Relaxed structures: I4/mmm Na4OI2(001) on Fd-3m Si(110)

6 cells of Na4OI2(001) on 6 of Si(110), with [010] along [1-1-1]; the film is strained by +2.2% and −3.6% in the plane and +0.7% along its normal. The learned potential PET-MAD placed the film on the substrate, for up to three pairs of terminations. DFT then relaxed up to 6 Å on each side of the interface, with the rest of the substrate held and the rest of the film rigid, and the same atoms of each slab alone.

The interface (12 H, 36 I, 72 Na, 18 O and 144 Si atoms), relaxed in r2SCAN+rVV10:
282
Lattice="7.6806 5.431 0 -7.6806 10.862 0 0 0 60.48" pbc="T T F"
H 0.008 2.223 7.145
H -1.909 4.58 7.145
H 1.932 4.58 7.145
H 5.772 4.58 7.145
H -3.832 7.654 7.145
H 0.008 7.654 7.145
H 3.848 7.654 7.145
H -5.749 10.012 7.145
H -1.909 10.011 7.145
H 1.932 10.011 7.145
H -3.832 13.085 7.145
H 0.008 13.085 7.145
Si 0.008 1.355 8.361
Si -1.913 5.451 8.36
Si 1.927 5.451 8.36
Si 5.768 5.451 8.36
Si -3.832 6.786 8.361
Si 0.008 6.786 8.361
Si 3.849 6.786 8.361
Si -5.753 10.882 8.36
Si -1.913 10.882 8.36
Si 1.928 10.882 8.36
Si -3.832 12.217 8.361
Si 0.008 12.217 8.361
Si 0.006 2.723 10.261
Si 3.846 2.723 10.261
Si -1.913 4.077 10.26
Si 1.927 4.077 10.26
Si 5.767 4.077 10.26
Si -3.834 8.154 10.261
Si 0.006 8.154 10.261
Si 3.846 8.154 10.261
Si -5.754 9.508 10.26
Si -1.914 9.508 10.26
Si 1.927 9.508 10.26
Si 0.006 13.585 10.261
Si 0.004 1.359 12.173
Si -1.918 5.435 12.175
Si 1.922 5.435 12.175
Si 5.763 5.435 12.175
Si -3.836 6.79 12.173
Si 0.004 6.79 12.173
Si 3.844 6.79 12.173
Si -5.758 10.866 12.175
Si -1.918 10.866 12.175
Si 1.922 10.866 12.175
Si -3.836 12.221 12.173
Si 0.004 12.221 12.173
Si 0 2.716 14.088
Si 3.84 2.716 14.088
Si -1.92 4.073 14.088
Si 1.92 4.073 14.088
Si 5.76 4.073 14.088
Si -3.84 8.147 14.088
Si 0 8.146 14.088
Si 3.84 8.146 14.088
Si -5.76 9.504 14.088
Si -1.92 9.504 14.088
Si 1.92 9.504 14.088
Si 0 13.578 14.088
Si 0 1.358 16.008
Si -1.92 5.431 16.008
Si 1.92 5.431 16.008
Si 5.76 5.431 16.008
Si -3.84 6.789 16.008
Si 0 6.789 16.008
Si 3.84 6.789 16.008
Si -5.76 10.862 16.008
Si -1.92 10.862 16.008
Si 1.92 10.862 16.008
Si -3.84 12.22 16.008
Si 0 12.22 16.008
Si 0 2.716 17.928
Si 3.84 2.715 17.928
Si -1.92 4.073 17.928
Si 1.92 4.073 17.928
Si 5.76 4.073 17.928
Si -3.84 8.147 17.928
Si 0 8.146 17.928
Si 3.84 8.146 17.928
Si -5.76 9.504 17.928
Si -1.92 9.504 17.928
Si 1.92 9.504 17.928
Si 0 13.578 17.928
Si 0 1.358 19.849
Si -1.92 5.431 19.849
Si 1.92 5.431 19.849
Si 5.76 5.431 19.849
Si -3.84 6.789 19.849
Si 0 6.789 19.849
Si 3.84 6.789 19.849
Si -5.76 10.862 19.849
Si -1.92 10.862 19.849
Si 1.92 10.862 19.849
Si -3.84 12.22 19.849
Si 0 12.22 19.849
Si 0 2.716 21.769
Si 3.84 2.715 21.769
Si -1.92 4.073 21.769
Si 1.92 4.073 21.769
Si 5.76 4.073 21.769
Si -3.84 8.147 21.769
Si 0 8.146 21.769
Si 3.84 8.146 21.769
Si -5.76 9.504 21.769
Si -1.92 9.504 21.769
Si 1.92 9.504 21.769
Si 0 13.578 21.769
Si 0 1.358 23.689
Si -1.92 5.431 23.689
Si 1.92 5.431 23.689
Si 5.76 5.431 23.689
Si -3.84 6.789 23.689
Si 0 6.789 23.689
Si 3.84 6.789 23.689
Si -5.76 10.862 23.689
Si -1.92 10.862 23.689
Si 1.92 10.862 23.689
Si -3.84 12.22 23.689
Si 0 12.22 23.689
Si 0.009 2.725 25.597
Si -1.929 4.065 25.599
Si 1.931 4.065 25.592
Si 5.768 4.099 25.645
Si -0.008 8.119 25.646
Si -3.839 8.152 25.608
Si 3.829 8.155 25.591
Si -5.761 9.499 25.609
Si -1.92 9.512 25.636
Si 1.908 9.501 25.615
Si -3.829 13.58 25.616
Si 0.001 13.571 25.636
Si 0.064 1.353 27.518
Si -1.979 5.441 27.518
Si 1.96 5.352 27.543
Si 5.753 5.556 27.527
Si 0.011 6.674 27.537
Si 3.802 6.868 27.541
Si 1.995 10.908 27.535
Si -3.913 12.176 27.538
Si -3.814 6.897 27.586
Si -5.787 10.754 27.588
Si -1.944 10.906 27.592
Si 0.025 12.175 27.589
Si 2.061 9.078 28.946
Si 3.689 3.14 28.958
Si -2.045 9.095 29.047
Si 0.137 3.078 29.08
Si -2.06 3.707 29.069
Si 0.139 13.976 29.058
Si 5.738 4.105 29.353
Si 0.028 8.098 29.393
Si -3.95 7.978 29.685
Si -5.647 9.684 29.694
Si 1.93 4.426 29.768
Si 3.823 7.799 29.76
I 0.831 12.812 32.532
I 6.066 5.676 32.57
I -0.379 6.511 32.596
I -2.821 10.251 32.559
Na 2.845 6.101 32.742
I 2.212 2.848 32.815
Na -0.997 3.382 32.811
Na -3.57 7.036 32.76
I 3.467 9.35 32.805
Na 0.294 9.687 32.828
Na -6.096 10.597 32.758
Na -2.287 13.372 32.828
O 2.847 6.101 35.046
Na -0.994 11.532 35.049
Na -0.352 14.697 35.048
Na 0.292 1.562 35.064
O -0.996 3.382 35.068
Na 4.12 4.29 35.074
Na 0.928 4.748 35.063
Na -2.281 5.206 35.062
O -3.556 7.03 35.052
Na 4.763 7.453 35.062
Na 1.572 7.911 35.074
Na -1.636 8.366 35.051
Na -4.833 8.817 35.061
O 0.278 9.714 35.079
O -6.115 10.601 35.051
Na 2.193 11.098 35.08
Na -4.18 11.964 35.082
O -2.264 13.351 35.079
Na -0.994 3.385 37.335
Na 2.846 6.101 37.335
Na -3.555 7.006 37.335
Na 0.286 9.721 37.335
Na -6.115 10.627 37.335
Na -2.275 13.342 37.335
I 2.207 2.932 37.49
I 6.047 5.648 37.49
I -0.354 6.553 37.49
I 3.487 9.268 37.49
I -2.914 10.174 37.49
I 0.926 12.889 37.49
I -0.994 3.385 40.57
I 2.847 6.101 40.57
I -3.554 7.006 40.57
I 0.286 9.721 40.57
I -6.114 10.626 40.57
I -2.274 13.342 40.57
Na 2.206 2.933 40.725
Na 6.046 5.648 40.725
Na -0.354 6.553 40.725
Na 3.486 9.269 40.725
Na -2.915 10.174 40.725
Na 0.926 12.89 40.725
Na 0.286 1.576 42.994
O 2.206 2.933 42.994
Na 4.126 4.291 42.994
Na 0.925 4.743 42.993
Na -2.275 5.196 42.994
O 6.046 5.648 42.994
O -0.354 6.554 42.994
Na 4.765 7.458 42.993
Na 1.566 7.912 42.994
Na -1.635 8.363 42.993
Na -4.835 8.817 42.994
O 3.486 9.269 42.994
O -2.914 10.174 42.994
Na 2.205 11.079 42.993
Na -0.995 11.532 42.994
Na -4.195 11.984 42.993
O 0.926 12.89 42.994
Na -0.355 14.7 42.993
Na 2.206 2.933 45.262
Na 6.046 5.648 45.262
Na -0.354 6.553 45.262
Na 3.486 9.269 45.262
Na -2.915 10.174 45.262
Na 0.926 12.889 45.262
I -0.994 3.385 45.417
I 2.847 6.1 45.417
I -3.554 7.005 45.417
I 0.286 9.721 45.417
I -6.114 10.626 45.417
I -2.274 13.342 45.417
I 2.207 2.933 48.498
I 6.047 5.648 48.498
I -0.354 6.553 48.498
I 3.487 9.269 48.498
I -2.914 10.174 48.498
I 0.927 12.889 48.498
Na -0.994 3.385 48.653
Na 2.846 6.101 48.653
Na -3.555 7.006 48.653
Na 0.286 9.722 48.653
Na -6.115 10.627 48.653
Na -2.275 13.342 48.653
Na 0.279 1.571 50.904
O -0.991 3.387 50.905
Na 4.12 4.287 50.904
Na 0.933 4.747 50.916
Na -2.281 5.192 50.904
O 2.849 6.102 50.905
O -3.551 7.008 50.905
Na 4.773 7.463 50.916
Na 1.56 7.907 50.904
Na -1.627 8.368 50.916
Na -4.841 8.813 50.904
O 0.289 9.723 50.905
O -6.111 10.628 50.905
Na 2.213 11.084 50.916
Na -1.001 11.528 50.904
Na -4.188 11.989 50.916
O -2.271 13.344 50.905
Na -0.347 14.704 50.916
Na -0.993 3.384 53.145
Na 2.848 6.099 53.145
Na -3.553 7.005 53.145
Na 0.288 9.72 53.145
Na -6.113 10.625 53.145
Na -2.273 13.341 53.145
I 2.208 2.931 53.354
I 6.048 5.647 53.354
I -0.353 6.552 53.354
I 3.488 9.267 53.354
I -2.913 10.173 53.354
I 0.928 12.888 53.354

The strained slab of I4/mmm Na4OI2(001) alone (36 I, 72 Na and 18 O atoms), relaxed in r2SCAN+rVV10:
126
Lattice="7.6806 5.431 0 -7.6806 10.862 0 0 0 34.56" pbc="T T F"
I 2.212 2.938 6.873
I 6.053 5.655 6.873
I -0.347 6.56 6.873
I 3.492 9.275 6.874
I -2.909 10.18 6.874
I 0.932 12.896 6.873
Na -0.988 3.391 7.12
Na 2.853 6.104 7.118
Na -3.548 7.014 7.12
Na 0.291 9.73 7.119
Na -6.11 10.634 7.119
Na -2.268 13.348 7.119
Na 0.933 4.75 9.346
Na 4.772 7.465 9.347
Na -1.628 8.37 9.348
Na 2.214 11.083 9.347
Na -4.19 11.991 9.345
Na -0.348 14.707 9.346
Na 0.289 1.581 9.36
O -0.989 3.392 9.36
Na 4.131 4.296 9.362
Na -2.271 5.2 9.361
O 2.852 6.106 9.36
O -3.549 7.012 9.36
Na 1.569 7.915 9.353
Na -4.835 8.819 9.356
O 0.291 9.727 9.36
O -6.11 10.633 9.36
Na -0.992 11.536 9.364
O -2.269 13.348 9.36
Na -0.989 3.391 11.619
Na 2.851 6.107 11.619
Na -3.55 7.012 11.619
Na 0.291 9.727 11.619
Na -6.11 10.633 11.619
Na -2.269 13.348 11.619
I 2.212 2.938 11.774
I 6.052 5.654 11.774
I -0.349 6.559 11.774
I 3.492 9.274 11.774
I -2.909 10.18 11.774
I 0.932 12.895 11.774
I -0.989 3.391 14.855
I 2.852 6.107 14.855
I -3.549 7.012 14.855
I 0.292 9.727 14.855
I -6.109 10.632 14.855
I -2.269 13.348 14.855
Na 2.211 2.939 15.01
Na 6.051 5.654 15.01
Na -0.349 6.559 15.01
Na 3.491 9.275 15.01
Na -2.91 10.18 15.01
Na 0.931 12.896 15.01
Na 0.291 1.581 17.278
O 2.211 2.939 17.278
Na 4.131 4.297 17.278
Na 0.93 4.749 17.278
Na -2.27 5.202 17.278
O 6.051 5.654 17.278
O -0.349 6.56 17.278
Na 4.771 7.464 17.278
Na 1.571 7.918 17.278
Na -1.63 8.369 17.278
Na -4.83 8.823 17.278
O 3.491 9.275 17.278
O -2.909 10.18 17.278
Na 2.21 11.085 17.278
Na -0.99 11.538 17.278
Na -4.19 11.99 17.278
O 0.931 12.896 17.278
Na -0.35 14.706 17.278
Na 2.211 2.939 19.547
Na 6.051 5.654 19.547
Na -0.349 6.559 19.547
Na 3.491 9.275 19.547
Na -2.909 10.18 19.547
Na 0.931 12.895 19.547
I -0.989 3.391 19.702
I 2.852 6.106 19.702
I -3.549 7.011 19.702
I 0.291 9.727 19.702
I -6.109 10.632 19.702
I -2.269 13.348 19.702
I 2.212 2.938 22.782
I 6.052 5.654 22.782
I -0.349 6.559 22.782
I 3.492 9.275 22.782
I -2.909 10.18 22.782
I 0.932 12.895 22.782
Na -0.989 3.391 22.937
Na 2.851 6.107 22.937
Na -3.55 7.012 22.937
Na 0.291 9.727 22.937
Na -6.11 10.633 22.937
Na -2.269 13.348 22.937
Na 0.285 1.577 25.189
O -0.986 3.393 25.189
Na 4.125 4.293 25.189
Na 0.938 4.753 25.2
Na -2.276 5.198 25.189
O 2.855 6.108 25.189
O -3.546 7.013 25.189
Na 4.778 7.469 25.2
Na 1.565 7.913 25.189
Na -1.622 8.374 25.2
Na -4.836 8.819 25.189
O 0.294 9.729 25.189
O -6.106 10.634 25.189
Na 2.218 11.09 25.2
Na -0.996 11.534 25.189
Na -4.182 11.995 25.2
O -2.266 13.35 25.189
Na -0.342 14.71 25.2
Na -0.987 3.39 27.43
Na 2.853 6.105 27.43
Na -3.548 7.011 27.43
Na 0.293 9.726 27.43
Na -6.108 10.631 27.43
Na -2.268 13.347 27.43
I 2.213 2.937 27.638
I 6.053 5.653 27.638
I -0.347 6.558 27.638
I 3.493 9.273 27.638
I -2.908 10.178 27.638
I 0.933 12.894 27.638
